Relaxed structures: R-3c Ni3C(01-12) on R-3c InF3(0001)

2 cells of Ni3C(01-12) on 2 of InF3(0001), with [01-1-1] along [11-20]; the film is strained by +1.6% and −3.2% in the plane and +1.1% along its normal. The learned potential PET-MAD placed the film on the substrate, for up to three pairs of terminations. DFT then relaxed up to 6 Å on each side of the interface, with the rest of the substrate held and the rest of the film rigid, and the same atoms of each slab alone.

The interface (16 C, 48 F, 16 In and 48 Ni atoms), relaxed in r2SCAN+rVV10:
128
Lattice="-2.5413 4.4017 0 -7.6241 -4.4017 0 0 0 44.8" pbc="T T F"
F -7.574 -0.059 6.639
F -2.084 1.088 6.74
F -2.796 3.577 6.745
F -6.876 -2.542 6.898
F -5.333 1.786 6.878
F -4.351 -0.766 7.054
In -8.661 -1.655 7.49
In -4.901 -2.673 7.645
In -2.245 -0.776 7.588
F -8.604 -0.086 8.991
F -0.878 1.467 9.15
F -3.448 3.019 9.138
F -5.869 -1.537 9.179
F -3.274 -0.027 9.284
F -6.116 1.396 9.256
In -5.061 -0.015 10.363
In -0.014 0.021 10.408
F -6.756 -2.97 11.61
F -4.277 -1.467 11.61
F -6.756 0.036 11.61
F -1.673 0.036 11.61
F -4.215 1.431 11.61
F -1.736 2.934 11.61
In -5.083 -2.934 12.845
In -2.541 1.467 12.845
F -5.951 -1.503 14.08
F -8.43 0 14.08
F -3.347 0 14.08
F -5.951 1.503 14.08
F -0.868 1.503 14.08
F -3.409 2.898 14.08
In -7.624 -1.467 15.315
In -2.541 -1.467 15.315
F -6.819 -2.934 16.55
F -9.297 -1.431 16.55
F -4.215 -1.431 16.55
F -6.756 -0.036 16.55
F -1.673 -0.036 16.55
F -4.277 1.467 16.55
In -5.083 0 17.785
In 0 0 17.785
F -5.888 -1.467 19.021
F -8.492 0.036 19.021
F -3.409 0.036 19.021
F -5.951 1.431 19.021
F -0.868 1.431 19.021
F -3.347 2.934 19.021
In -2.534 1.468 20.236
In -5.083 -2.927 20.264
F -4.116 -1.412 21.308
F -6.969 -0.118 21.399
F -6.77 -2.927 21.472
F -1.66 0.071 21.524
F -4.191 1.499 21.463
F -1.764 2.816 21.633
In -2.516 -1.417 22.636
In -7.652 -1.552 22.759
F -6.144 1.427 23.436
F -5.768 -1.347 23.643
F -3.322 -0.14 24.091
F -8.273 -0.195 24.217
F -3.706 2.577 24.156
F -7.977 -2.925 24.269
In -5.484 0.242 24.961
Ni -7.203 -2.709 26.029
Ni -3.909 2.204 26.029
Ni -3.241 -0.452 26.088
Ni -7.851 -0.141 26.096
Ni -5.67 -1.008 27.206
Ni -6.192 1.617 27.162
Ni -1.838 1.2 27.251
Ni -2.365 3.834 27.271
C -7.68 -3.171 27.674
C -3.861 -0.999 27.666
C -7.122 0.093 27.708
C -3.277 2.287 27.692
Ni -5.95 -3.226 28.347
Ni -4.089 0.746 28.335
Ni -7.902 -1.454 28.369
Ni -2.135 -1.071 28.357
Ni -4.426 -1.562 29.401
Ni -6.303 0.282 29.411
Ni -0.614 0.628 29.421
Ni -2.493 2.48 29.425
Ni -6.64 -2.036 30.53
Ni -8.602 -0.231 30.519
Ni -2.833 0.162 30.517
Ni -4.793 1.965 30.52
C -7.487 -3.579 31.102
C -3.677 -1.379 31.096
C -6.846 -0.272 31.101
C -3.037 1.924 31.103
Ni -5.099 -0.327 31.7
Ni -7.047 1.485 31.699
Ni -1.287 1.873 31.7
Ni -3.235 3.686 31.699
Ni -6.714 -3.389 32.797
Ni -2.902 -1.188 32.797
Ni -7.401 -0.843 32.796
Ni -3.589 1.358 32.796
Ni -5.201 -1.708 33.875
Ni -1.389 0.493 33.875
Ni -5.796 0.882 33.879
Ni -1.984 3.083 33.879
C -7.259 -3.965 34.479
C -3.447 -1.764 34.479
C -6.628 -0.666 34.478
C -2.816 1.535 34.478
Ni -7.461 -2.21 35.076
Ni -3.649 -0.009 35.076
Ni -8.046 0.387 35.077
Ni -4.234 2.588 35.077
Ni -5.872 -0.488 36.156
Ni -2.06 1.712 36.156
Ni -6.525 2.075 36.155
Ni -2.713 4.276 36.155
Ni -6.209 -2.805 37.302
Ni -8.162 -0.999 37.301
Ni -2.397 -0.605 37.302
Ni -4.349 1.202 37.301
C -6.441 -1.078 37.907
C -9.539 0.066 37.908
C -2.629 1.123 37.907
C -5.727 2.267 37.908
Ni -4.644 -1.058 38.226
Ni -6.645 0.724 38.225
Ni -0.832 1.143 38.226
Ni -2.833 2.925 38.225

The strained slab of R-3c Ni3C(01-12) alone (16 C and 48 Ni atoms), relaxed in r2SCAN+rVV10:
64
Lattice="-2.5413 4.4017 0 -7.6241 -4.4017 0 0 0 25.6" pbc="T T F"
Ni -6.955 -2.594 6.768
Ni -3.141 -0.393 6.769
Ni -7.911 -0.212 6.768
Ni -4.097 1.989 6.768
Ni -5.582 -0.872 7.715
Ni -1.77 1.33 7.715
Ni -6.274 1.662 7.716
Ni -2.464 3.864 7.715
C -7.653 -3.177 8.287
C -3.841 -0.976 8.286
C -7.056 0.102 8.285
C -3.244 2.303 8.286
Ni -5.926 -3.273 8.988
Ni -7.836 -1.442 8.988
Ni -2.114 -1.073 8.988
Ni -4.024 0.759 8.988
Ni -4.409 -1.565 10.011
Ni -6.262 0.299 10.011
Ni -0.596 0.635 10.011
Ni -2.45 2.5 10.011
Ni -6.608 -2.029 11.132
Ni -8.573 -0.23 11.132
Ni -2.796 0.172 11.132
Ni -4.762 1.971 11.131
C -7.458 -3.571 11.698
C -3.646 -1.37 11.698
C -6.813 -0.263 11.697
C -3.001 1.938 11.697
Ni -5.067 -0.32 12.299
Ni -7.015 1.492 12.298
Ni -1.255 1.881 12.299
Ni -3.203 3.693 12.298
Ni -6.682 -3.382 13.396
Ni -2.87 -1.181 13.396
Ni -7.368 -0.835 13.395
Ni -3.556 1.366 13.395
Ni -5.169 -1.701 14.475
Ni -1.357 0.5 14.475
Ni -5.763 0.889 14.479
Ni -1.951 3.09 14.479
C -7.227 -3.957 15.079
C -3.415 -1.756 15.079
C -6.595 -0.658 15.078
C -2.783 1.542 15.078
Ni -7.429 -2.202 15.675
Ni -3.617 -0.002 15.675
Ni -8.014 0.395 15.676
Ni -4.202 2.596 15.676
Ni -5.839 -0.481 16.755
Ni -2.027 1.72 16.755
Ni -6.493 2.083 16.754
Ni -2.681 4.284 16.754
Ni -6.177 -2.798 17.902
Ni -8.129 -0.991 17.9
Ni -2.365 -0.597 17.902
Ni -4.317 1.209 17.9
C -6.409 -1.071 18.506
C -9.507 0.074 18.508
C -2.597 1.13 18.506
C -5.695 2.275 18.508
Ni -4.611 -1.051 18.826
Ni -6.613 0.731 18.824
Ni -0.799 1.15 18.826
Ni -2.801 2.932 18.824

The interface (16 C, 48 F, 16 In and 48 Ni atoms), relaxed in r2SCAN+rVV10:
128
Lattice="-2.5413 4.4017 0 -7.6241 -4.4017 0 0 0 44.8" pbc="T T F"
F -7.574 -0.059 6.548
F -2.084 1.088 6.649
F -2.796 3.577 6.654
F -6.876 -2.542 6.807
F -5.333 1.786 6.787
F -4.351 -0.766 6.963
In -8.661 -1.655 7.4
In -2.245 -0.776 7.498
In -4.901 -2.673 7.554
F -8.604 -0.086 8.9
F -3.448 3.019 9.047
F -5.869 -1.537 9.088
F -0.878 1.467 9.059
F -3.274 -0.027 9.194
F -6.116 1.396 9.166
In -5.061 -0.015 10.272
In -0.014 0.021 10.317
F -6.756 -2.97 11.52
F -4.277 -1.467 11.52
F -6.756 0.036 11.52
F -1.673 0.036 11.52
F -4.215 1.431 11.52
F -1.736 2.934 11.52
In -5.083 -2.934 12.755
In -2.541 1.467 12.755
F -5.951 -1.503 13.99
F -8.43 0 13.99
F -3.347 0 13.99
F -5.951 1.503 13.99
F -0.868 1.503 13.99
F -3.409 2.898 13.99
In -7.624 -1.467 15.225
In -2.541 -1.467 15.225
F -6.819 -2.934 16.46
F -9.297 -1.431 16.46
F -4.215 -1.431 16.46
F -6.756 -0.036 16.46
F -1.673 -0.036 16.46
F -4.277 1.467 16.46
In -5.083 0 17.695
In 0 0 17.695
F -5.888 -1.467 18.93
F -8.492 0.036 18.93
F -3.409 0.036 18.93
F -5.951 1.431 18.93
F -0.868 1.431 18.93
F -3.347 2.934 18.93
In -2.541 1.466 20.133
In -5.076 -2.93 20.181
F -4.083 -1.445 21.224
F -6.83 -2.931 21.311
F -4.221 1.544 21.322
F -7.021 -0.111 21.391
F -1.606 0.105 21.406
F -1.854 2.835 21.58
In -2.441 -1.377 22.556
In -7.729 -1.631 22.653
F -6.088 1.513 23.419
F -5.819 -1.656 23.495
F -3.532 0.066 23.556
F -8.26 -2.905 24.185
F -7.876 -0.133 24.15
F -3.836 2.78 24.265
In -5.385 0.014 24.574
Ni -7.659 -2.798 26.067
Ni -8.2 -0.17 26.105
Ni -4.255 2.075 26.102
Ni -3.699 -0.523 26.378
C -6.788 -1.287 26.609
C -9.928 -0.141 26.642
C -6.042 2.081 26.633
C -2.8 1.035 26.669
Ni -5.28 -2.265 27.1
Ni -5.906 0.291 27.096
Ni -1.456 -0.062 27.3
Ni -2.05 2.553 27.288
Ni -6.778 -3.896 28.302
Ni -7.452 -1.416 28.328
Ni -3.666 0.885 28.359
Ni -5.454 2.594 28.352
Ni -5.122 -0.866 29.375
Ni -7.091 0.935 29.371
Ni -1.325 1.321 29.456
Ni -3.251 3.148 29.466
C -7.496 -4.104 30.02
C -3.725 -1.928 30.007
C -6.864 -0.803 30
C -3.082 1.375 30.039
Ni -6.672 -2.56 30.616
Ni -8.615 -0.755 30.613
Ni -2.883 -0.387 30.619
Ni -4.838 1.436 30.635
Ni -4.463 -2.12 31.705
Ni -6.324 -0.252 31.706
Ni -0.651 0.081 31.705
Ni -2.512 1.948 31.706
Ni -7.92 -1.987 32.801
Ni -4.108 0.214 32.801
Ni -8.52 0.605 32.804
Ni -4.708 2.806 32.804
C -7.73 -3.746 33.401
C -3.918 -1.545 33.401
C -7.092 -0.443 33.401
C -3.28 1.758 33.401
Ni -5.674 -1.501 33.972
Ni -1.862 0.7 33.972
Ni -6.251 1.099 33.972
Ni -2.439 3.3 33.972
Ni -7.187 -3.167 35.083
Ni -3.375 -0.966 35.083
Ni -7.864 -0.626 35.081
Ni -4.052 1.575 35.081
Ni -4.962 -2.712 36.117
Ni -1.15 -0.512 36.117
Ni -5.558 -0.12 36.12
Ni -1.746 2.08 36.12
C -7.973 -3.368 36.806
C -4.161 -1.167 36.806
C -7.3 -0.043 36.804
C -3.488 2.158 36.804
Ni -7.17 -1.809 37.368
Ni -9.05 0.041 37.371
Ni -3.358 0.392 37.368
Ni -5.237 2.242 37.371
Ni -5.006 -1.499 38.333
Ni -6.593 0.52 38.333
Ni -1.194 0.702 38.333
Ni -2.781 2.721 38.333

The strained slab of R-3c Ni3C(01-12) alone (16 C and 48 Ni atoms), relaxed in r2SCAN+rVV10:
64
Lattice="-2.5413 4.4017 0 -7.6241 -4.4017 0 0 0 25.6" pbc="T T F"
Ni -7.535 -2.692 6.774
Ni -3.722 -0.491 6.774
Ni -8.066 -0.064 6.774
Ni -4.253 2.137 6.774
C -6.612 -1.159 7.072
C -9.855 -0.096 7.073
C -2.8 1.042 7.073
C -6.042 2.106 7.073
Ni -5.228 -2.223 7.664
Ni -1.416 -0.022 7.666
Ni -5.813 0.374 7.664
Ni -2.001 2.575 7.666
Ni -7.398 -1.343 8.84
Ni -9.3 0.492 8.84
Ni -3.586 0.858 8.84
Ni -5.488 2.693 8.84
Ni -5.12 -0.825 9.905
Ni -7.076 0.979 9.904
Ni -1.308 1.375 9.906
Ni -3.264 3.18 9.905
C -7.513 -4.08 10.513
C -3.702 -1.879 10.513
C -6.873 -0.776 10.513
C -3.062 1.424 10.513
Ni -6.682 -2.533 11.121
Ni -8.628 -0.722 11.121
Ni -2.871 -0.333 11.121
Ni -4.817 1.479 11.121
Ni -4.466 -2.075 12.2
Ni -6.328 -0.207 12.2
Ni -0.654 0.126 12.2
Ni -2.516 1.994 12.2
Ni -7.924 -1.942 13.296
Ni -4.112 0.259 13.296
Ni -8.523 0.651 13.299
Ni -4.711 2.852 13.299
C -7.734 -3.7 13.896
C -3.922 -1.499 13.896
C -7.096 -0.398 13.895
C -3.284 1.803 13.895
Ni -5.677 -1.456 14.467
Ni -1.865 0.745 14.467
Ni -6.255 1.144 14.466
Ni -2.443 3.345 14.466
Ni -7.191 -3.122 15.577
Ni -3.379 -0.921 15.577
Ni -7.868 -0.581 15.575
Ni -4.056 1.62 15.575
Ni -4.966 -2.667 16.611
Ni -1.154 -0.466 16.611
Ni -5.562 -0.075 16.614
Ni -1.75 2.126 16.614
C -7.976 -3.322 17.3
C -4.164 -1.122 17.3
C -7.304 0.002 17.298
C -3.492 2.203 17.298
Ni -7.174 -1.764 17.862
Ni -9.053 0.087 17.866
Ni -3.362 0.437 17.862
Ni -5.241 2.287 17.866
Ni -5.01 -1.454 18.827
Ni -6.596 0.565 18.828
Ni -1.198 0.747 18.827
Ni -2.784 2.766 18.828
